Relaxed structures from a DFT study of O on C's site at the Si core of the basal 90° Shockley partial in SiC (P63mc)

They can include metastable forms and reference structures, such as a clean host or a free molecule. Learned potentials proposed many of the starting structures, and made any amorphous part.

The defect in the dipole's cell (C447OSi448), relaxed in r2SCAN:
896
Lattice="19.5527 -20.1928 -1.5565 17.7566 20.1928 1.5522 0 0 12.3107" pbc="T T T"
Si 8.975 -2.387 -0.185
C 8.89 -5.504 -0.062
C 17.566 -17.964 -0.027
Si 19.365 -17.341 -0.017
C 19.453 -15.45 -0.015
Si 15.936 -14.795 -0.011
Si 21.242 -14.824 -0.014
C 15.97 -12.906 -0.011
C 21.283 -12.922 -0.015
Si 14.206 -12.273 -0.01
Si 19.511 -12.289 -0.013
Si 24.853 -12.31 -0.021
C 14.205 -10.4 -0.012
C 19.52 -10.397 -0.012
C 24.865 -10.398 -0.015
Si 12.427 -9.792 -0.01
Si 17.741 -9.767 -0.012
Si 23.084 -9.755 -0.013
Si 28.433 -9.76 -0.017
C 12.411 -7.917 -0.017
C 17.72 -7.874 -0.01
C 23.076 -7.844 -0.01
C 28.442 -7.83 -0.01
Si 8.883 -7.354 -0.033
Si 14.17 -7.284 -0.011
Si 19.489 -7.241 -0.009
Si 24.858 -7.198 -0.009
Si 30.235 -7.205 -0.019
C 14.13 -5.406 -0.008
C 19.436 -5.351 -0.007
C 24.83 -5.285 -0.004
C 30.261 -5.286 -0.024
Si 10.645 -4.888 -0.018
Si 5.409 -4.813 -0.021
Si 15.874 -4.749 -0.006
Si 21.201 -4.706 -0.008
Si 32.079 -4.684 -0.015
Si 26.618 -4.617 0.03
C 10.653 -3.056 -0.009
C 5.491 -2.926 -0.02
C 15.774 -2.857 0.001
C 21.086 -2.811 -0.01
C 32.159 -2.771 -0.023
Si 13.989 -2.254 0.004
Si 3.791 -2.238 0.009
Si 19.266 -2.198 -0.005
Si 24.64 -2.114 0.012
Si 30.371 -2.096 -0.044
C 13.785 -0.366 0.028
C 19.056 -0.313 -0.001
C 36.013 -0.304 -0.011
C 26.565 -2.682 0.089
C 4.056 -0.346 0.068
Si 5.933 0.243 0.121
Si 11.991 0.228 0.071
Si 27.156 0.522 0.38
Si 29.013 3.144 0.503
Si 9.406 0.204 1.201
C 8.072 -3.028 1.362
Si 25.072 0.539 1.412
C 8.968 2.095 1.412
C 20.229 -17.98 1.525
C 22.119 -15.466 1.526
C 16.807 -15.432 1.523
Si 23.92 -14.851 1.52
Si 18.584 -14.808 1.523
C 13.328 -12.877 1.528
C 18.624 -12.912 1.525
C 23.953 -12.939 1.52
Si 16.856 -12.282 1.526
Si 22.178 -12.295 1.524
C 11.549 -10.409 1.531
C 16.86 -10.399 1.527
C 22.191 -10.394 1.526
C 27.54 -10.408 1.521
Si 9.772 -9.808 1.527
Si 15.084 -9.776 1.528
Si 20.408 -9.762 1.527
Si 25.76 -9.754 1.524
C 9.764 -7.942 1.513
C 15.063 -7.893 1.527
C 20.391 -7.862 1.529
C 25.763 -7.83 1.529
Si 11.529 -7.326 1.528
Si 16.824 -7.257 1.529
Si 22.167 -7.225 1.529
Si 27.55 -7.186 1.533
C 6.257 -5.456 1.516
C 11.509 -5.464 1.53
C 16.773 -5.372 1.532
C 22.119 -5.33 1.531
C 27.558 -5.264 1.545
Si 8.03 -4.878 1.458
Si 13.242 -4.788 1.53
Si 18.527 -4.726 1.532
Si 23.892 -4.675 1.533
Si 29.386 -4.651 1.528
C 2.89 -2.871 1.54
C 13.168 -2.897 1.542
C 18.413 -2.833 1.535
C 23.776 -2.781 1.536
C 29.458 -2.748 1.524
Si 6.374 -2.358 1.525
Si 11.396 -2.311 1.526
Si 16.61 -2.217 1.542
Si 21.938 -2.174 1.534
Si 33.118 -2.171 1.523
C 1.346 -0.317 1.547
C 21.694 -0.292 1.532
C 33.36 -0.278 1.491
Si 19.894 0.329 1.541
Si 35.161 0.337 1.517
Si 29.936 0.398 1.526
C 3.354 2.194 1.548
C 19.725 2.221 1.543
Si 5.182 2.797 1.542
Si 10.753 2.757 1.515
Si 16.154 2.822 1.546
Si 21.47 2.865 1.543
Si 31.858 2.889 1.542
C 5.249 4.698 1.534
C 10.688 4.66 1.53
C 16.067 4.712 1.543
C 21.396 4.749 1.548
C 31.916 4.776 1.541
Si 7.057 5.308 1.507
Si 12.469 5.316 1.539
Si 17.838 5.355 1.544
C 7.077 7.23 1.525
C 12.443 7.227 1.54
C 17.797 7.251 1.544
Si 10.655 7.855 1.537
Si 16.013 7.87 1.543
Si 21.342 7.887 1.547
C 10.658 9.774 1.54
C 16.006 9.765 1.543
C 21.328 9.765 1.544
C 26.642 9.777 1.542
Si 14.229 10.403 1.543
Si 19.558 10.396 1.544
Si 24.867 10.383 1.543
C 14.252 12.31 1.545
C 19.572 12.287 1.544
C 24.865 12.251 1.536
Si 16.041 12.929 1.545
Si 21.348 12.898 1.542
C 16.097 14.824 1.547
C 21.39 14.781 1.542
Si 17.893 15.449 1.547
Si 16.258 17.994 1.549
Si 27.66 -2.088 1.606
C 11.156 -0.421 1.592
C 16.392 -0.331 1.559
Si 3.153 0.302 1.565
Si 14.57 0.285 1.583
C 14.382 2.178 1.55
C 30.129 2.25 1.61
C 24.911 2.388 1.562
Si 26.683 3.013 1.62
C 26.635 4.867 1.582
Si 23.149 5.403 1.556
Si 28.416 5.423 1.573
C 23.119 7.283 1.551
C 28.42 7.316 1.558
Si 26.653 7.913 1.557
C 18.006 17.346 1.552
C 28.162 -0.234 1.736
C 6.746 -0.523 1.757
C 8.278 -0.527 2.471
Si 8.809 -2.358 2.905
Si 8.883 -7.341 3.047
C 8.879 -5.48 3.021
Si 24.682 -2.118 3.046
C 30.823 -0.255 3.011
C 24.408 -0.238 3.007
Si 32.561 0.367 3.042
Si 7.942 2.719 2.97
C 7.954 4.642 3.025
C 17.579 -17.965 3.058
Si 19.369 -17.341 3.064
C 19.453 -15.448 3.063
Si 15.951 -14.784 3.065
Si 21.242 -14.822 3.063
C 15.978 -12.898 3.067
C 21.282 -12.92 3.063
Si 14.208 -12.276 3.068
Si 19.511 -12.288 3.065
Si 24.855 -12.311 3.057
C 14.207 -10.403 3.069
C 19.52 -10.396 3.066
C 24.867 -10.399 3.062
Si 12.431 -9.796 3.068
Si 17.741 -9.767 3.067
Si 23.084 -9.756 3.065
Si 28.433 -9.759 3.063
C 12.418 -7.927 3.062
C 17.72 -7.875 3.068
C 23.077 -7.845 3.067
C 28.442 -7.829 3.072
Si 14.173 -7.284 3.065
Si 19.489 -7.242 3.068
Si 24.859 -7.199 3.068
Si 30.235 -7.204 3.073
C 14.133 -5.407 3.065
C 19.435 -5.352 3.071
C 24.832 -5.288 3.069
C 30.263 -5.286 3.08
Si 5.41 -4.818 3.065
Si 10.618 -4.832 3.05
Si 15.874 -4.747 3.071
Si 21.199 -4.708 3.07
Si 32.089 -4.696 3.071
Si 26.622 -4.619 3.074
C 5.497 -2.94 3.072
C 10.576 -2.937 3.056
C 15.771 -2.854 3.078
C 21.08 -2.816 3.071
C 32.184 -2.802 3.073
C 26.573 -2.687 3.078
Si 3.786 -2.248 3.079
Si 13.98 -2.248 3.086
Si 19.263 -2.199 3.075
Si 30.414 -2.11 3.068
C 13.699 -0.366 3.14
C 3.974 -0.35 3.107
C 19.047 -0.315 3.074
C 36 -0.301 3.067
Si 5.767 0.24 3.144
Si 0.504 0.321 3.088
Si 17.247 0.311 3.086
Si 22.553 0.362 3.053
C 6.069 2.131 3.065
C 11.662 2.12 3.086
C 17.07 2.204 3.083
C 22.351 2.247 3.087
C 32.715 2.257 3.07
Si 2.486 2.831 3.088
Si 13.453 2.782 3.09
Si 18.825 2.843 3.081
Si 24.069 2.929 3.106
Si 34.484 2.873 3.074
Si 29.246 3.025 3.078
C 13.377 4.681 3.08
C 18.74 4.73 3.083
C 24.024 4.8 3.11
C 29.311 4.875 3.119
Si 9.759 5.279 3.064
Si 15.157 5.335 3.083
Si 20.5 5.373 3.086
Si 31.069 5.443 3.091
Si 25.773 5.451 3.115
C 9.758 7.209 3.074
C 15.121 7.239 3.082
C 20.462 7.262 3.085
C 25.766 7.316 3.102
Si 7.978 7.864 3.068
Si 13.333 7.861 3.081
Si 18.683 7.878 3.083
Si 23.992 7.904 3.091
Si 29.305 7.917 3.086
C 13.332 9.768 3.082
C 18.672 9.765 3.083
C 23.981 9.771 3.083
Si 11.553 10.42 3.08
Si 16.899 10.399 3.082
Si 22.211 10.391 3.083
C 11.569 12.345 3.083
C 16.919 12.298 3.083
C 22.216 12.271 3.081
Si 18.7 12.918 3.083
Si 23.99 12.868 3.074
Si 13.367 12.953 3.081
C 18.754 14.808 3.085
C 13.411 14.855 3.081
Si 20.54 15.427 3.084
Si 15.223 15.468 3.084
C 15.328 17.366 3.084
Si 18.913 17.979 3.092
Si 11.821 0.219 3.187
C 27.51 2.364 3.172
Si 27.877 0.568 3.452
Si 8.34 0.213 4.292
C 8.058 -3.007 4.496
Si 29.972 0.552 4.464
C 8.796 2.082 4.502
C 20.234 -17.978 4.602
Si 22.039 -17.359 4.607
C 22.12 -15.464 4.601
C 16.808 -15.435 4.603
Si 18.586 -14.81 4.604
Si 23.92 -14.849 4.595
C 13.323 -12.89 4.608
C 18.624 -12.913 4.604
C 23.954 -12.938 4.596
Si 16.857 -12.281 4.605
Si 22.178 -12.295 4.601
C 11.55 -10.411 4.609
C 16.86 -10.398 4.607
C 22.191 -10.394 4.604
C 27.539 -10.409 4.598
Si 9.773 -9.808 4.602
Si 15.084 -9.775 4.606
Si 20.409 -9.761 4.605
Si 25.76 -9.753 4.602
C 9.766 -7.945 4.586
C 15.062 -7.891 4.606
C 20.393 -7.86 4.607
C 25.761 -7.83 4.607
Si 11.528 -7.323 4.591
Si 16.824 -7.257 4.607
Si 22.17 -7.223 4.607
Si 27.544 -7.178 4.612
C 6.258 -5.462 4.598
C 11.508 -5.458 4.583
C 16.772 -5.372 4.61
C 22.126 -5.325 4.608
C 27.535 -5.244 4.624
Si 8.021 -4.868 4.557
Si 13.248 -4.798 4.604
Si 18.526 -4.726 4.61
Si 23.903 -4.669 4.607
Si 29.339 -4.606 4.606
C 2.892 -2.865 4.619
C 13.182 -2.918 4.614
C 18.411 -2.834 4.614
C 23.81 -2.766 4.6
C 29.338 -2.635 4.601
Si 11.415 -2.365 4.626
Si 6.377 -2.299 4.608
Si 16.611 -2.217 4.617
Si 21.949 -2.172 4.604
Si 33.13 -2.173 4.602
C 1.361 -0.317 4.636
C 16.405 -0.331 4.624
C 21.692 -0.293 4.583
C 33.363 -0.282 4.597
Si 14.595 0.287 4.641
Si 19.891 0.328 4.604
Si 35.161 0.338 4.61
Si 25.121 0.388 4.603
C 3.367 2.189 4.63
C 14.397 2.18 4.623
C 19.719 2.22 4.62
C 24.953 2.285 4.641
C 30.135 2.4 4.623
Si 10.683 2.684 4.598
Si 5.202 2.782 4.625
Si 16.161 2.824 4.622
Si 21.462 2.865 4.622
Si 31.885 2.94 4.607
C 10.655 4.62 4.609
C 5.256 4.688 4.613
C 16.071 4.714 4.621
C 21.39 4.751 4.627
C 31.946 4.809 4.619
Si 7.064 5.295 4.586
Si 12.452 5.296 4.616
Si 17.84 5.356 4.622
Si 23.138 5.415 4.634
Si 28.428 5.458 4.646
C 7.08 7.223 4.603
C 12.435 7.216 4.617
C 17.799 7.252 4.622
C 23.112 7.29 4.63
C 28.421 7.323 4.635
Si 10.652 7.855 4.614
Si 16.014 7.87 4.62
Si 21.339 7.89 4.625
Si 26.649 7.919 4.634
C 10.658 9.774 4.617
C 16.007 9.766 4.62
C 21.326 9.767 4.622
C 26.642 9.778 4.621
Si 14.23 10.405 4.619
Si 19.557 10.396 4.622
Si 24.868 10.386 4.62
C 14.251 12.313 4.62
C 19.571 12.287 4.622
C 24.866 12.256 4.613
Si 16.041 12.93 4.621
Si 21.347 12.898 4.62
C 16.096 14.825 4.622
C 21.389 14.779 4.621
Si 17.893 15.451 4.624
C 18.004 17.35 4.629
Si 16.254 17.995 4.625
Si 27.38 -2.066 4.674
C 6.594 -0.403 4.686
Si 3.181 0.298 4.663
Si 26.663 2.973 4.685
C 26.662 4.836 4.657
C 11.025 -0.534 4.836
C 26.897 -0.239 4.805
C 9.483 -0.555 5.512
Si 8.975 -2.387 5.97
C 17.584 -17.967 6.132
Si 19.375 -17.342 6.14
C 19.457 -15.45 6.142
Si 15.942 -14.795 6.138
Si 21.245 -14.824 6.142
C 15.97 -12.906 6.142
C 21.284 -12.921 6.141
Si 14.206 -12.276 6.143
Si 19.512 -12.288 6.142
Si 24.853 -12.31 6.134
C 14.205 -10.403 6.145
C 19.521 -10.396 6.144
C 24.865 -10.398 6.14
Si 12.429 -9.79 6.145
Si 17.742 -9.767 6.145
Si 23.084 -9.756 6.142
Si 28.433 -9.761 6.138
C 12.412 -7.917 6.139
C 17.72 -7.874 6.146
C 23.076 -7.845 6.146
C 28.442 -7.831 6.145
Si 8.884 -7.354 6.122
Si 14.171 -7.283 6.145
Si 19.489 -7.241 6.146
Si 24.858 -7.198 6.146
Si 30.235 -7.206 6.136
C 8.89 -5.504 6.093
C 14.13 -5.406 6.147
C 19.436 -5.351 6.148
C 30.261 -5.289 6.132
Si 10.645 -4.888 6.137
Si 5.409 -4.813 6.134
Si 15.874 -4.749 6.149
Si 21.201 -4.706 6.147
Si 32.082 -4.69 6.14
C 10.653 -3.056 6.147
C 5.491 -2.926 6.136
C 21.085 -2.811 6.145
C 32.165 -2.785 6.133
Si 30.377 -2.109 6.117
C 24.234 -0.261 6.107
C 36.014 -0.305 6.142
C 30.645 -0.218 6.069
Si 22.489 0.351 6.132
Si 32.499 0.371 6.114
C 11.689 2.121 6.141
C 32.704 2.254 6.142
Si 7.953 2.723 6.089
Si 34.485 2.868 6.147
C 7.958 4.646 6.124
Si 9.759 5.283 6.144
Si 7.978 7.863 6.145
C 24.829 -5.286 6.152
Si 26.619 -4.619 6.186
C 15.774 -2.857 6.157
C 26.565 -2.685 6.248
Si 13.989 -2.254 6.159
Si 3.791 -2.238 6.164
Si 19.265 -2.198 6.151
Si 24.641 -2.115 6.169
C 13.785 -0.366 6.183
C 4.055 -0.345 6.223
C 19.055 -0.313 6.154
Si 11.991 0.228 6.226
Si 0.502 0.323 6.162
Si 17.241 0.311 6.167
C 6.099 2.141 6.181
C 17.067 2.203 6.164
C 22.346 2.246 6.158
C 27.516 2.354 6.236
Si 13.465 2.794 6.153
Si 18.824 2.841 6.161
Si 24.067 2.935 6.161
Si 29.268 2.951 6.165
C 13.381 4.688 6.156
C 18.739 4.729 6.162
C 24.027 4.803 6.167
C 29.294 4.82 6.18
Si 15.16 5.338 6.157
Si 20.499 5.373 6.164
Si 25.782 5.444 6.187
Si 31.063 5.425 6.153
C 9.759 7.211 6.151
C 15.123 7.24 6.158
C 20.461 7.262 6.164
C 25.768 7.311 6.175
Si 13.334 7.86 6.155
Si 18.682 7.878 6.162
Si 23.992 7.903 6.168
Si 29.31 7.919 6.166
C 13.333 9.766 6.157
C 18.671 9.765 6.161
C 23.983 9.77 6.16
Si 11.555 10.415 6.157
Si 16.898 10.399 6.16
Si 22.211 10.39 6.16
C 11.574 12.333 6.16
C 16.918 12.298 6.16
C 22.217 12.27 6.158
Si 13.369 12.948 6.162
Si 18.7 12.918 6.161
Si 23.991 12.865 6.154
C 13.418 14.848 6.164
C 18.754 14.809 6.162
Si 20.54 15.43 6.162
Si 15.226 15.466 6.163
C 15.336 17.364 6.165
Si 18.915 17.98 6.171
Si 5.933 0.243 6.276
Si 27.171 0.537 6.53
Si 9.406 0.204 7.356
C 8.072 -3.028 7.518
Si 8.03 -4.878 7.613
C 33.367 -0.286 7.644
Si 25.078 0.533 7.563
C 8.968 2.096 7.567
C 20.233 -17.98 7.684
C 22.12 -15.466 7.682
C 16.807 -15.435 7.677
Si 23.92 -14.851 7.675
Si 18.586 -14.808 7.679
C 13.325 -12.887 7.685
C 18.622 -12.913 7.681
C 23.954 -12.939 7.675
Si 16.854 -12.285 7.681
Si 22.179 -12.295 7.679
C 11.55 -10.411 7.685
C 16.859 -10.401 7.683
C 22.191 -10.395 7.681
C 27.54 -10.408 7.677
Si 9.773 -9.808 7.682
Si 15.084 -9.777 7.684
Si 20.408 -9.762 7.683
Si 25.76 -9.754 7.679
C 9.765 -7.943 7.668
C 15.063 -7.894 7.682
C 20.391 -7.862 7.685
C 25.762 -7.832 7.684
Si 11.53 -7.326 7.683
Si 16.824 -7.257 7.685
Si 22.167 -7.226 7.685
Si 27.549 -7.189 7.688
C 6.257 -5.456 7.671
C 11.509 -5.464 7.686
C 16.772 -5.372 7.688
C 22.118 -5.331 7.687
C 27.558 -5.268 7.701
Si 13.242 -4.787 7.686
Si 18.526 -4.726 7.687
Si 23.891 -4.676 7.689
Si 29.385 -4.657 7.684
C 2.89 -2.871 7.695
C 13.168 -2.896 7.697
C 18.412 -2.833 7.69
C 23.775 -2.782 7.692
C 29.456 -2.757 7.683
Si 6.373 -2.358 7.681
Si 11.396 -2.311 7.681
Si 16.61 -2.217 7.697
Si 21.937 -2.175 7.689
Si 33.122 -2.178 7.673
C 11.156 -0.421 7.747
C 1.346 -0.317 7.702
C 16.391 -0.331 7.714
C 21.692 -0.293 7.688
Si 3.154 0.303 7.72
Si 14.57 0.285 7.739
Si 19.893 0.329 7.697
Si 35.168 0.335 7.671
Si 29.933 0.39 7.662
C 3.354 2.194 7.703
C 14.381 2.178 7.706
C 19.723 2.22 7.699
C 30.095 2.282 7.698
C 24.92 2.385 7.717
Si 5.183 2.797 7.697
Si 10.752 2.757 7.67
Si 16.153 2.821 7.702
Si 21.467 2.866 7.699
Si 31.869 2.894 7.676
C 5.249 4.698 7.689
C 10.688 4.66 7.685
C 16.066 4.712 7.699
C 21.395 4.75 7.704
C 26.665 4.848 7.738
C 31.924 4.778 7.695
Si 7.057 5.308 7.662
Si 12.469 5.316 7.694
Si 17.837 5.355 7.7
Si 23.146 5.405 7.711
Si 28.427 5.446 7.709
C 7.078 7.23 7.681
C 12.443 7.227 7.695
C 17.797 7.251 7.7
C 23.116 7.283 7.707
C 28.429 7.312 7.71
Si 10.655 7.854 7.692
Si 16.012 7.87 7.699
Si 21.34 7.887 7.703
Si 26.651 7.912 7.71
C 10.658 9.773 7.696
C 16.006 9.765 7.699
C 21.328 9.765 7.699
C 26.645 9.774 7.697
Si 14.229 10.402 7.698
Si 19.558 10.396 7.699
Si 24.868 10.382 7.698
C 24.867 12.25 7.692
C 14.252 12.309 7.7
C 19.572 12.287 7.699
Si 16.041 12.929 7.7
Si 21.348 12.898 7.697
C 16.097 14.824 7.701
C 21.39 14.781 7.698
Si 17.893 15.449 7.702
C 18.007 17.346 7.707
Si 16.259 17.993 7.702
Si 27.66 -2.093 7.764
Si 26.67 2.999 7.76
C 6.746 -0.523 7.912
C 28.163 -0.232 7.906
C 8.278 -0.527 8.626
Si 8.809 -2.358 9.061
Si 7.942 2.719 9.126
C 17.574 -17.967 9.214
Si 19.369 -17.342 9.221
C 19.451 -15.449 9.219
Si 15.947 -14.796 9.218
Si 21.241 -14.823 9.219
C 15.97 -12.91 9.22
C 21.282 -12.921 9.218
Si 14.205 -12.277 9.226
Si 19.51 -12.288 9.22
Si 24.855 -12.312 9.212
C 14.206 -10.406 9.223
C 19.52 -10.397 9.222
C 24.867 -10.399 9.218
Si 12.43 -9.798 9.225
Si 17.741 -9.769 9.222
Si 23.084 -9.756 9.22
Si 28.433 -9.76 9.219
C 12.418 -7.928 9.217
C 17.719 -7.876 9.223
C 23.076 -7.845 9.223
C 28.442 -7.83 9.228
Si 8.883 -7.341 9.203
Si 14.173 -7.285 9.22
Si 19.488 -7.242 9.224
Si 24.858 -7.2 9.223
Si 30.235 -7.206 9.228
C 8.879 -5.48 9.176
C 14.133 -5.407 9.22
C 19.434 -5.353 9.226
C 24.832 -5.29 9.224
C 30.264 -5.288 9.236
Si 5.41 -4.818 9.22
Si 10.618 -4.832 9.206
Si 15.874 -4.747 9.226
Si 21.199 -4.708 9.226
Si 32.09 -4.698 9.226
Si 26.621 -4.622 9.229
C 5.497 -2.94 9.227
C 10.575 -2.937 9.212
C 15.77 -2.854 9.234
C 21.079 -2.816 9.227
C 32.185 -2.801 9.228
C 26.571 -2.69 9.232
Si 3.786 -2.248 9.234
Si 13.98 -2.248 9.241
Si 19.262 -2.199 9.23
Si 24.68 -2.12 9.2
Si 30.415 -2.12 9.217
C 19.045 -0.315 9.229
C 36.003 -0.303 9.224
C 24.411 -0.238 9.159
C 30.828 -0.247 9.16
Si 0.507 0.321 9.244
Si 17.246 0.311 9.242
Si 22.553 0.361 9.207
Si 32.579 0.351 9.192
C 6.069 2.131 9.221
C 11.662 2.12 9.241
C 17.069 2.204 9.238
C 22.353 2.247 9.238
C 32.719 2.247 9.21
Si 2.489 2.831 9.245
Si 13.453 2.782 9.245
Si 18.824 2.844 9.236
Si 34.498 2.87 9.221
Si 29.275 3.002 9.17
C 7.954 4.642 9.18
C 13.377 4.681 9.236
C 18.739 4.73 9.238
Si 9.759 5.279 9.219
Si 15.157 5.335 9.238
Si 20.499 5.374 9.241
Si 31.072 5.438 9.232
C 9.758 7.209 9.229
C 15.121 7.239 9.238
C 20.461 7.263 9.241
Si 7.978 7.863 9.224
Si 13.333 7.861 9.237
Si 18.682 7.878 9.239
Si 23.992 7.903 9.245
Si 29.309 7.92 9.244
C 13.332 9.768 9.237
C 18.671 9.765 9.238
C 23.983 9.77 9.238
Si 11.553 10.419 9.235
Si 16.898 10.399 9.238
Si 22.211 10.39 9.238
C 11.569 12.344 9.238
C 16.919 12.298 9.238
C 22.217 12.27 9.236
Si 18.7 12.918 9.239
Si 23.991 12.868 9.23
Si 13.367 12.951 9.237
C 18.754 14.808 9.24
C 13.413 14.852 9.237
Si 20.54 15.427 9.239
Si 15.224 15.465 9.239
C 15.331 17.364 9.239
Si 18.913 17.979 9.247
C 13.699 -0.366 9.296
C 3.974 -0.35 9.263
Si 5.767 0.24 9.3
Si 11.821 0.22 9.342
C 27.558 2.39 9.325
Si 24.069 2.932 9.262
C 24.03 4.802 9.26
C 29.315 4.822 9.256
Si 25.781 5.447 9.27
C 25.768 7.311 9.252
Si 27.874 0.578 9.607
Si 8.34 0.213 10.448
O 30.281 2.32 10.526
Si 29.973 0.512 10.596
C 9.766 -7.946 10.741
Si 11.528 -7.324 10.747
C 11.507 -5.459 10.738
Si 8.021 -4.869 10.712
C 8.058 -3.007 10.651
C 21.693 -0.293 10.737
C 8.796 2.082 10.657
Si 31.95 2.942 10.733
Si 7.064 5.294 10.742
C 20.23 -17.979 10.758
Si 22.037 -17.359 10.763
C 22.119 -15.464 10.756
C 16.799 -15.436 10.758
Si 18.581 -14.81 10.759
Si 23.919 -14.849 10.75
C 13.326 -12.891 10.763
C 18.621 -12.915 10.759
C 23.953 -12.938 10.751
Si 16.854 -12.286 10.761
Si 22.178 -12.295 10.756
C 11.549 -10.416 10.763
C 16.858 -10.401 10.761
C 22.191 -10.395 10.759
C 27.539 -10.409 10.754
Si 9.773 -9.81 10.759
Si 15.083 -9.775 10.761
Si 20.409 -9.761 10.76
Si 25.76 -9.753 10.757
C 15.062 -7.891 10.76
C 20.393 -7.861 10.762
C 25.761 -7.829 10.762
Si 16.823 -7.257 10.762
Si 22.17 -7.223 10.762
Si 27.544 -7.179 10.767
C 6.258 -5.462 10.753
C 16.772 -5.372 10.765
C 22.125 -5.325 10.764
C 27.535 -5.243 10.779
Si 13.248 -4.799 10.76
Si 18.526 -4.727 10.766
Si 23.903 -4.669 10.762
Si 29.339 -4.608 10.761
C 2.892 -2.865 10.775
C 13.182 -2.918 10.769
C 18.411 -2.834 10.769
C 23.809 -2.766 10.755
C 29.338 -2.628 10.752
Si 11.415 -2.365 10.782
Si 6.377 -2.299 10.763
Si 16.611 -2.217 10.773
Si 21.949 -2.172 10.759
Si 33.132 -2.174 10.758
Si 27.377 -2.069 10.824
C 6.594 -0.403 10.842
C 1.361 -0.317 10.792
C 16.405 -0.331 10.78
C 33.364 -0.281 10.755
Si 3.181 0.298 10.819
Si 14.595 0.287 10.796
Si 19.891 0.328 10.758
Si 35.165 0.335 10.766
Si 25.121 0.391 10.756
C 3.368 2.188 10.787
C 14.397 2.18 10.779
C 19.72 2.22 10.773
C 24.96 2.287 10.786
Si 10.683 2.684 10.754
Si 5.203 2.782 10.781
Si 16.161 2.824 10.777
Si 21.463 2.866 10.776
Si 26.666 2.981 10.837
C 10.655 4.62 10.765
C 5.256 4.688 10.769
C 16.071 4.714 10.776
C 21.391 4.751 10.779
C 26.665 4.836 10.812
C 31.919 4.78 10.767
Si 12.452 5.296 10.771
Si 17.84 5.356 10.777
Si 23.138 5.415 10.787
Si 28.429 5.451 10.789
C 7.08 7.223 10.758
C 12.435 7.216 10.773
C 17.799 7.252 10.777
C 23.113 7.29 10.784
C 28.425 7.315 10.78
Si 10.653 7.855 10.769
Si 16.014 7.87 10.776
Si 21.339 7.89 10.78
Si 26.65 7.916 10.787
C 10.658 9.774 10.773
C 16.007 9.766 10.776
C 21.327 9.767 10.777
C 26.644 9.776 10.774
Si 14.23 10.405 10.775
Si 19.557 10.396 10.777
Si 24.868 10.385 10.775
C 14.251 12.313 10.777
C 19.571 12.286 10.777
C 24.867 12.255 10.769
Si 16.041 12.93 10.777
Si 21.347 12.897 10.776
C 16.096 14.825 10.778
C 21.389 14.779 10.776
Si 17.893 15.45 10.78
C 18.005 17.349 10.785
Si 16.256 17.993 10.78
C 11.025 -0.535 10.991
C 26.906 -0.235 10.951
C 9.483 -0.555 11.668
C 30.64 -0.172 12.205
Si 7.953 2.723 12.245
C 24.235 -0.26 12.259
Si 0.501 0.322 12.318
Si 17.241 0.311 12.322
Si 22.491 0.352 12.285
Si 32.499 0.373 12.275
C 6.099 2.14 12.337
C 11.689 2.121 12.297
C 17.068 2.204 12.319
C 22.347 2.246 12.309
C 32.661 2.256 12.281
Si 13.465 2.794 12.309
Si 18.825 2.841 12.316
Si 24.071 2.935 12.319
Si 34.471 2.872 12.296
C 7.958 4.645 12.28
C 13.382 4.688 12.311
C 18.74 4.729 12.317
C 24.025 4.803 12.316
C 29.304 4.874 12.309
Si 9.759 5.283 12.299
Si 15.16 5.338 12.313
Si 20.5 5.372 12.319
Si 25.776 5.45 12.347
Si 31.063 5.427 12.313
C 9.759 7.211 12.307
C 15.123 7.24 12.314
C 20.462 7.262 12.319
C 25.769 7.315 12.326
Si 7.978 7.863 12.301
Si 13.334 7.86 12.311
Si 18.683 7.878 12.317
Si 23.994 7.904 12.322
Si 29.304 7.91 12.329
C 13.333 9.766 12.312
C 18.672 9.765 12.316
C 23.982 9.771 12.315
Si 11.555 10.415 12.313
Si 16.898 10.399 12.315
Si 22.211 10.39 12.315
C 11.575 12.334 12.316
C 16.919 12.298 12.316
C 22.217 12.27 12.313
Si 13.369 12.95 12.318
Si 18.7 12.918 12.316
Si 23.991 12.865 12.309
C 18.754 14.809 12.318
C 13.418 14.851 12.321
Si 20.54 15.43 12.317
Si 15.227 15.466 12.319
C 15.336 17.364 12.321
Si 18.915 17.98 12.327
C 27.461 2.322 12.365
